Relaxed structures: Fm-3m TbN(100) on F-43m AlP(100)

5 cells of TbN(100) on 4 of AlP(100), with [031] along [01-1]; the film is strained by −0.6% and −0.6% in the plane and +0.5% along its normal. The learned potential PET-MAD placed the film on the substrate, for up to three pairs of terminations. DFT then relaxed up to 6 Å on each side of the interface, with the rest of the substrate held and the rest of the film rigid, and the same atoms of each slab alone.

The interface (28 Al, 45 N, 28 P and 45 Tb atoms), relaxed in r2SCAN+rVV10:
146
Lattice="0 7.7267 0 -7.7267 0 0 0 0 53.76" pbc="T T F"
P -1.931 0.253 7.443
P -1.929 3.616 7.443
P -5.794 4.116 7.443
P -5.792 7.479 7.443
Al -5.791 1.935 7.471
Al -1.928 5.798 7.471
Al -7.725 0 8.851
Al -3.862 3.863 8.851
Al 0 3.86 8.853
Al -3.864 7.724 8.853
P -7.709 1.929 10.243
P -3.88 1.931 10.241
P -3.846 5.792 10.243
P -0.017 5.794 10.241
Al -5.792 1.932 11.618
Al -1.932 1.931 11.593
Al -5.795 5.794 11.593
Al -1.929 5.796 11.618
P -5.795 0 12.97
P -1.932 0 12.97
P -5.795 3.863 12.97
P -1.932 3.863 12.97
Al -3.863 0 14.336
Al 0 0 14.336
Al -3.863 3.863 14.336
Al 0 3.863 14.336
P -3.863 1.932 15.702
P 0 1.932 15.702
P -3.863 5.795 15.702
P 0 5.795 15.702
Al -5.795 1.932 17.068
Al -1.932 1.932 17.068
Al -5.795 5.795 17.068
Al -1.932 5.795 17.068
P -5.795 0 18.434
P -1.932 0 18.434
P -5.795 3.863 18.434
P -1.932 3.863 18.434
Al -7.711 3.898 19.804
Al -3.865 3.912 19.804
Al -7.725 7.679 19.803
Al -3.879 7.691 19.805
P -7.688 1.924 21.07
P -3.916 1.94 21.07
P -7.691 5.787 21.27
P -3.887 5.803 21.273
Al -1.94 1.954 22.311
Al -5.802 1.917 22.503
Al -1.922 5.808 22.621
Al -5.79 5.776 22.753
P -1.588 0.18 23.847
P -2.266 3.732 23.848
P -5.647 0.137 24.047
P -5.955 3.681 24.056
Al -3.563 0.998 24.723
Al -0.331 2.823 24.721
N -3.519 1.204 26.584
N -0.38 2.636 26.587
Tb -1.131 0.255 26.727
Tb -5.814 1.917 26.692
Tb -2.771 3.586 26.718
Tb -7.306 5.077 26.787
Tb -4.322 6.488 26.793
N -1.954 5.785 26.918
N -4.989 4.313 26.98
N -6.642 7.256 26.98
N -5.813 1.919 29.146
N -1.206 0.405 29.18
Tb -3.479 1.152 29.189
Tb -0.422 2.688 29.186
N -2.696 3.435 29.179
Tb -5.058 4.212 29.229
N -7.367 4.966 29.186
Tb -1.95 5.782 29.217
N -4.262 6.599 29.188
Tb -6.57 7.351 29.23
Tb -1.178 0.374 31.667
N -3.496 1.147 31.667
Tb -5.814 1.919 31.667
N -0.405 2.692 31.667
Tb -2.723 3.465 31.667
N -5.041 4.238 31.667
Tb -7.359 5.01 31.667
N -1.951 5.783 31.667
Tb -4.269 6.556 31.667
N -6.587 7.328 31.667
N -1.178 0.374 34.136
Tb -3.496 1.147 34.136
N -5.814 1.919 34.136
Tb -0.405 2.692 34.136
N -2.723 3.465 34.136
Tb -5.041 4.238 34.136
N -7.359 5.01 34.136
Tb -1.951 5.783 34.136
N -4.269 6.556 34.136
Tb -6.587 7.328 34.136
Tb -1.178 0.374 36.606
N -3.496 1.147 36.606
Tb -5.814 1.919 36.606
N -0.405 2.692 36.606
Tb -2.723 3.465 36.606
N -5.041 4.238 36.606
Tb -7.359 5.01 36.606
N -1.951 5.783 36.606
Tb -4.269 6.556 36.606
N -6.587 7.328 36.606
N -1.178 0.374 39.075
Tb -3.496 1.147 39.075
N -5.814 1.919 39.075
Tb -0.405 2.692 39.075
N -2.723 3.465 39.075
Tb -5.041 4.238 39.075
N -7.359 5.01 39.075
Tb -1.951 5.783 39.075
N -4.269 6.556 39.075
Tb -6.587 7.328 39.075
Tb -1.178 0.374 41.545
N -3.496 1.147 41.545
Tb -5.814 1.919 41.545
N -0.405 2.692 41.545
Tb -2.723 3.465 41.545
N -5.041 4.238 41.545
Tb -7.359 5.01 41.545
N -1.951 5.783 41.545
Tb -4.269 6.556 41.545
N -6.587 7.328 41.545
N -1.181 0.373 44.009
Tb -3.494 1.146 43.993
N -5.817 1.918 44.009
Tb -0.403 2.691 43.993
N -2.727 3.463 44.009
Tb -5.039 4.237 43.993
N -7.363 5.009 44.009
Tb -1.948 5.782 43.993
N -4.272 6.554 44.009
Tb -6.584 7.327 43.993
N -3.499 1.143 46.338
N -0.408 2.688 46.338
N -5.044 4.233 46.338
N -1.953 5.779 46.338
N -6.589 7.324 46.338
Tb -1.179 0.37 46.374
Tb -5.815 1.915 46.374
Tb -2.724 3.461 46.374
Tb -7.36 5.006 46.374
Tb -4.269 6.551 46.374

The strained slab of Fm-3m TbN(100) alone (45 N and 45 Tb atoms), relaxed in r2SCAN+rVV10:
90
Lattice="0 7.7267 0 -7.7267 0 0 0 0 33.6" pbc="T T F"
Tb -1.176 0.374 6.998
Tb -5.812 1.92 6.998
Tb -2.722 3.465 6.999
Tb -7.358 5.01 6.998
Tb -4.267 6.556 6.998
N -3.495 1.149 7.056
N -0.405 2.694 7.056
N -5.041 4.239 7.055
N -1.95 5.785 7.055
N -6.586 7.33 7.055
N -1.177 0.375 9.373
Tb -3.494 1.147 9.398
N -5.813 1.92 9.373
Tb -0.404 2.693 9.398
N -2.722 3.466 9.373
Tb -5.04 4.238 9.398
N -7.358 5.011 9.373
Tb -1.949 5.783 9.398
N -4.267 6.557 9.373
Tb -6.585 7.329 9.398
Tb -1.176 0.376 11.863
N -3.494 1.148 11.863
Tb -5.812 1.921 11.863
N -0.404 2.694 11.863
Tb -2.722 3.466 11.863
N -5.04 4.239 11.863
Tb -7.358 5.012 11.863
N -1.949 5.784 11.863
Tb -4.267 6.557 11.863
N -6.585 7.33 11.863
N -1.176 0.376 14.332
Tb -3.494 1.148 14.332
N -5.812 1.921 14.332
Tb -0.404 2.694 14.332
N -2.722 3.466 14.332
Tb -5.04 4.239 14.332
N -7.358 5.012 14.332
Tb -1.949 5.784 14.332
N -4.267 6.557 14.332
Tb -6.585 7.33 14.332
Tb -1.176 0.376 16.802
N -3.494 1.148 16.802
Tb -5.812 1.921 16.802
N -0.404 2.694 16.802
Tb -2.722 3.466 16.802
N -5.04 4.239 16.802
Tb -7.358 5.012 16.802
N -1.949 5.784 16.802
Tb -4.267 6.557 16.802
N -6.585 7.33 16.802
N -1.176 0.376 19.271
Tb -3.494 1.148 19.271
N -5.812 1.921 19.271
Tb -0.404 2.694 19.271
N -2.722 3.466 19.271
Tb -5.04 4.239 19.271
N -7.358 5.012 19.271
Tb -1.949 5.784 19.271
N -4.267 6.557 19.271
Tb -6.585 7.33 19.271
Tb -1.176 0.376 21.741
N -3.494 1.148 21.741
Tb -5.812 1.921 21.741
N -0.404 2.694 21.741
Tb -2.722 3.466 21.741
N -5.04 4.239 21.741
Tb -7.358 5.012 21.741
N -1.949 5.784 21.741
Tb -4.267 6.557 21.741
N -6.585 7.33 21.741
N -1.179 0.374 24.206
Tb -3.492 1.148 24.189
N -5.816 1.919 24.206
Tb -0.401 2.693 24.189
N -2.725 3.465 24.206
Tb -5.037 4.238 24.189
N -7.361 5.01 24.206
Tb -1.947 5.784 24.189
N -4.27 6.555 24.206
Tb -6.583 7.329 24.189
N -3.497 1.144 26.534
N -0.406 2.69 26.534
N -5.042 4.235 26.534
N -1.952 5.78 26.534
N -6.588 7.326 26.534
Tb -1.177 0.371 26.57
Tb -5.813 1.917 26.57
Tb -2.722 3.462 26.57
Tb -7.358 5.007 26.57
Tb -4.268 6.553 26.57

The interface (28 Al, 45 N, 28 P and 45 Tb atoms), relaxed in r2SCAN+rVV10:
146
Lattice="0 7.7267 0 -7.7267 0 0 0 0 56" pbc="T T F"
P -1.93 3.85 7.154
P -5.793 7.714 7.154
Al -4.359 0.002 8.85
Al -3.37 3.862 8.845
Al -0.495 3.865 8.85
Al -7.234 7.725 8.845
P -7.725 1.931 10.118
P -3.867 1.934 10.12
P -3.861 5.794 10.118
P -0.004 5.797 10.12
Al -1.93 1.899 11.496
Al -5.795 1.963 11.501
Al -5.793 5.763 11.496
Al -1.932 5.826 11.501
P -1.931 3.861 12.837
P -5.794 7.724 12.837
P -1.932 0 12.876
P -5.795 3.864 12.876
Al -3.863 0 14.218
Al 0 0 14.218
Al -3.863 3.863 14.218
Al 0 3.863 14.218
P -3.863 1.932 15.584
P 0 1.932 15.584
P -3.863 5.795 15.584
P 0 5.795 15.584
Al -5.795 1.932 16.949
Al -1.932 1.932 16.949
Al -5.795 5.795 16.949
Al -1.932 5.795 16.949
P -5.795 0 18.315
P -1.932 0 18.315
P -5.795 3.863 18.315
P -1.932 3.863 18.315
Al -3.863 0 19.681
Al 0 0 19.681
Al -3.863 3.863 19.681
Al 0 3.863 19.681
P -3.915 1.927 21.041
P -7.697 1.923 21.051
P -7.716 5.792 21.053
P -3.913 5.787 21.082
Al -1.95 1.891 22.33
Al -1.931 5.766 22.388
Al -5.802 1.917 22.5
Al -5.849 5.77 22.515
P -1.896 3.793 23.683
P -1.955 7.717 23.71
P -5.885 3.828 23.938
P -5.878 7.721 23.919
Al -3.802 4.238 24.882
Al -3.851 7.175 24.912
Al -0.153 0.57 25.098
Al -0.149 3.108 25.111
P -3.221 5.669 26.471
P -0.832 1.77 27.049
Tb -1.753 6.986 28.722
Tb -6.249 0.883 28.784
N -0.899 1.664 28.792
Tb -3.293 2.489 28.805
Tb -0.117 4.067 28.812
Tb -4.834 5.531 28.798
N -4.023 0.191 28.922
N -5.518 3.23 28.912
N -7.096 6.295 28.886
N -2.384 4.729 28.992
Tb -3.994 0.12 31.23
N -6.353 0.9 31.195
Tb -0.921 1.669 31.224
N -3.222 2.44 31.209
Tb -5.566 3.221 31.245
N -0.134 3.97 31.212
N -4.785 5.539 31.244
Tb -7.111 6.328 31.237
N -1.693 7.096 31.197
Tb -2.476 4.762 31.252
N -4.011 0.127 33.699
Tb -6.329 0.9 33.699
N -0.92 1.672 33.699
Tb -3.238 2.445 33.699
N -5.556 3.218 33.699
Tb -0.147 3.99 33.699
N -2.465 4.763 33.699
Tb -4.783 5.536 33.699
N -7.101 6.308 33.699
Tb -1.693 7.081 33.699
Tb -4.011 0.127 36.169
N -6.329 0.9 36.169
Tb -0.92 1.672 36.169
N -3.238 2.445 36.169
Tb -5.556 3.218 36.169
N -0.147 3.99 36.169
Tb -2.465 4.763 36.169
N -4.783 5.536 36.169
Tb -7.101 6.308 36.169
N -1.693 7.081 36.169
N -4.011 0.127 38.638
Tb -6.329 0.9 38.638
N -0.92 1.672 38.638
Tb -3.238 2.445 38.638
N -5.556 3.218 38.638
Tb -0.147 3.99 38.638
N -2.465 4.763 38.638
Tb -4.783 5.536 38.638
N -7.101 6.308 38.638
Tb -1.693 7.081 38.638
Tb -4.011 0.127 41.108
N -6.329 0.9 41.108
Tb -0.92 1.672 41.108
N -3.238 2.445 41.108
Tb -5.556 3.218 41.108
N -0.147 3.99 41.108
Tb -2.465 4.763 41.108
N -4.783 5.536 41.108
Tb -7.101 6.308 41.108
N -1.693 7.081 41.108
N -4.011 0.127 43.578
Tb -6.329 0.9 43.578
N -0.92 1.672 43.578
Tb -3.238 2.445 43.578
N -5.556 3.218 43.578
Tb -0.147 3.99 43.578
N -2.465 4.763 43.578
Tb -4.783 5.536 43.578
N -7.101 6.308 43.578
Tb -1.693 7.081 43.578
Tb -4.008 0.126 46.026
N -6.332 0.898 46.042
Tb -0.917 1.671 46.026
N -3.241 2.443 46.042
Tb -5.553 3.217 46.026
N -0.15 3.989 46.042
Tb -2.463 4.762 46.026
N -4.786 5.534 46.042
Tb -7.099 6.307 46.026
N -1.696 7.079 46.042
N -4.013 0.123 48.371
Tb -6.329 0.895 48.407
N -0.923 1.668 48.371
Tb -3.239 2.441 48.407
N -5.559 3.213 48.371
Tb -0.148 3.986 48.407
N -2.468 4.759 48.371
Tb -4.784 5.531 48.407
N -7.104 6.304 48.371
Tb -1.693 7.077 48.407
